Relaxed crystal structures

CrTaN2 (P63/mmc), relaxed in PBEsol:
{"group": "P6_3/mmc", "cell": {"a": 2.877, "c": 10.695}, "sites": [["Cr", "2a", 0, 0, 0], ["Ta", "2b", 0, 0, 0.25], ["N", "4f", "1/3", "2/3", 0.1168]]}

CrVN2 (P-3m1), relaxed in revTPSS:
{"group": "P-3m1", "cell": {"a": 2.721, "c": 5.201}, "sites": [["Cr", "1a", 0, 0, 0], ["V", "1b", 0, 0, 0.5], ["N", "2d", "1/3", "2/3", 0.2469]]}
